Relaxed surfaces of CsCuHfS3 (P21/m)

Miller indices refer to the conventional cell with roughly a = 9.0 Å, b = 3.8 Å, c = 10.0 Å, beta = 119.3°. A slab's termination, or an adsorbate's site, needn't be the most stable one. Unless it was free, the lattice is the bulk crystal's, which may come from another functional.

A (10-1) slab (4 Cs, 4 Cu, 4 Hf and 12 S atoms), relaxed in r2SCAN:
24
Lattice="3.779 0 0 0 9.6317 0 0 0 31.3614" pbc="T T F"
Cu 0.945 0.562 8.628
S 0.945 2.822 8.625
S 2.834 9.228 9.25
Cs 0.945 6.304 9.353
Hf 2.834 2.011 10.114
S 2.834 4.297 11.42
S 0.945 1.425 11.82
Hf 0.945 3.694 13.12
Cs 2.834 8.927 13.785
S 0.945 6.019 13.981
S 2.834 2.819 14.6
Cu 2.834 5.083 15.011
Cu 0.945 6.411 16.35
S 0.945 8.675 16.762
S 2.834 5.476 17.381
Cs 0.945 2.567 17.576
Hf 2.834 7.8 18.241
S 2.834 0.438 19.541
S 0.945 7.197 19.941
Hf 0.945 9.483 21.247
Cs 2.834 5.19 22.008
S 0.945 2.266 22.112
Cu 2.834 1.301 22.733
S 2.834 8.672 22.737

A (100) slab (4 Cs, 4 Cu, 4 Hf and 12 S atoms), relaxed in r2SCAN:
24
Lattice="3.779 0 0 0 9.9803 0 0 0 31.655" pbc="T T F"
Cs 2.834 0.303 8.528
S 0.945 2.591 10.108
S 2.834 5.692 10.597
S 0.945 8.789 10.729
Hf 2.834 3.327 11.688
Cu 0.945 0.973 11.756
Hf 0.945 6.668 12.046
Cu 2.834 9.082 12.101
S 2.834 1.273 13.106
S 0.945 4.304 13.16
S 2.834 7.395 13.649
Cs 0.945 9.662 15.576
Cs 2.834 4.752 16.079
S 0.945 7.019 18.006
S 2.834 0.13 18.495
S 0.945 3.161 18.549
Cu 0.945 5.332 19.554
Hf 2.834 7.746 19.609
Cu 2.834 3.46 19.899
Hf 0.945 1.106 19.967
S 2.834 5.625 20.926
S 0.945 8.722 21.058
S 2.834 1.843 21.547
Cs 0.945 4.131 23.127

A (001) slab (4 Cs, 4 Cu, 4 Hf and 12 S atoms), relaxed in r2SCAN:
24
Lattice="3.779 0 0 0 9.0369 0 0 0 31.3231" pbc="T T F"
S 0.945 3.277 8.057
S 0.945 8.987 8.171
Hf 2.834 1.674 8.561
Cs 2.834 6.119 8.965
Cu 0.945 0.299 10.45
S 2.834 1.662 10.949
S 0.945 7.354 11.756
Cu 2.834 8.666 12.201
Cs 0.945 3.097 13.435
Hf 0.945 7.571 14.237
S 2.834 0.253 14.414
S 2.834 5.81 14.448
S 0.945 3.887 16.91
S 0.945 7.367 16.875
Hf 2.834 5.606 17.086
Cs 2.834 1.043 17.888
Cu 0.945 4.511 19.122
S 2.834 5.823 19.567
S 0.945 2.478 20.374
Cu 2.834 3.841 20.874
Cs 0.945 7.058 22.358
Hf 0.945 2.466 22.762
S 2.834 4.19 23.153
S 2.834 0.863 23.266

A (10-2) slab (12 Cs, 12 Cu, 12 Hf and 36 S atoms), relaxed in r2SCAN:
72
Lattice="7.5579 0 0 0 15.7881 0 0 0 31.3876" pbc="T T F"
Cs 4.763 4.258 8.396
S 6.583 1.206 8.533
Cs 6.636 11.951 8.483
S 2.843 1.307 8.575
Cu 0.959 8.099 9.513
Cu 4.73 8.115 9.516
S 2.847 6.968 9.603
S 6.621 6.982 9.574
Hf 0.95 0.404 9.936
Hf 4.696 0.345 9.956
S 0.951 10.08 10.642
S 4.735 10.086 10.649
S 2.807 14.519 10.663
S 6.617 14.516 10.705
Hf 2.842 8.605 11.517
Hf 6.623 8.593 11.526
S 0.935 1.792 11.879
S 4.717 1.79 11.864
Cu 2.821 0.39 12.285
Cu 6.608 0.409 12.294
S 4.729 7.247 12.697
S 0.953 7.252 12.697
Cs 0.949 12.747 13.084
Cs 4.711 12.749 13.069
Cs 2.826 4.416 13.186
Cs 6.618 4.416 13.203
S 2.841 9.905 13.817
S 6.617 9.907 13.818
Cu 0.939 0.875 14.107
Cu 4.716 0.879 14.104
S 2.83 15.336 14.482
S 6.605 15.334 14.486
Hf 0.95 8.542 14.964
Hf 4.729 8.541 14.963
S 0.94 2.628 15.592
S 4.718 2.629 15.591
S 2.84 7.023 15.797
S 6.618 7.024 15.796
Hf 2.829 1.111 16.425
Hf 6.608 1.111 16.424
S 0.953 10.106 16.901
S 4.728 10.104 16.906
Cu 2.842 8.773 17.284
Cu 6.619 8.777 17.281
S 0.941 15.533 17.57
S 4.717 15.535 17.571
Cs 0.94 5.236 18.185
Cs 4.732 5.236 18.201
Cs 2.847 12.691 18.318
Cs 6.609 12.693 18.304
S 2.829 2.405 18.691
S 6.605 2.4 18.691
Cu 0.95 9.243 19.093
Cu 4.737 9.262 19.102
S 2.841 7.862 19.524
S 6.623 7.86 19.509
Hf 4.715 1.047 19.87
Hf 0.935 1.059 19.862
S 0.941 10.924 20.683
S 4.751 10.921 20.724
S 2.823 15.354 20.739
S 6.607 15.361 20.745
Hf 2.862 9.307 21.432
Hf 6.608 9.248 21.452
S 0.937 2.67 21.814
S 4.711 2.684 21.785
Cu 2.828 1.537 21.872
Cu 6.599 1.553 21.875
S 4.715 8.345 22.813
S 0.975 8.446 22.855
Cs 0.922 13.489 22.904
Cs 2.795 5.394 22.992

A (100) slab (8 Cs, 8 Cu, 8 Hf and 24 S atoms), relaxed in r2SCAN:
48
Lattice="7.5579 0 0 0 9.9803 0 0 0 32.6028" pbc="T T F"
Cs 4.779 5.236 8.573
Cs 2.788 0.281 8.967
S 0.951 2.594 10.581
S 4.722 2.564 10.573
S 2.828 5.69 11.103
S 6.634 5.685 11.115
S 4.741 8.733 11.158
S 0.925 8.764 11.186
Cu 0.941 0.944 12.196
Cu 4.732 0.921 12.194
Hf 2.823 3.281 12.177
Hf 6.63 3.272 12.161
Cu 2.84 9.04 12.525
Cu 6.606 9.052 12.544
Hf 0.949 6.716 12.559
Hf 4.728 6.705 12.582
S 2.844 1.227 13.559
S 6.609 1.234 13.559
S 0.945 4.296 13.634
S 4.729 4.292 13.625
S 2.837 7.404 14.15
S 6.619 7.405 14.154
Cs 0.944 9.699 16.062
Cs 4.725 9.692 16.071
Cs 2.835 4.715 16.541
Cs 6.612 4.723 16.531
S 4.718 7.009 18.449
S 0.942 7.01 18.453
S 2.833 0.138 18.968
S 6.608 0.142 18.977
S 0.935 3.207 19.044
S 4.727 3.2 19.044
Hf 2.83 7.698 20.044
Hf 6.609 7.709 20.021
Cu 0.939 5.374 20.078
Cu 4.731 5.363 20.059
Hf 0.956 1.153 20.426
Hf 4.707 1.161 20.442
Cu 2.838 3.49 20.407
Cu 6.605 3.513 20.409
S 2.854 5.651 21.417
S 6.596 5.681 21.445
S 0.951 8.724 21.5
S 4.703 8.729 21.487
S 2.828 1.84 22.022
S 6.615 1.87 22.03
Cs 0.991 4.153 23.636
Cs 6.558 9.179 24.03
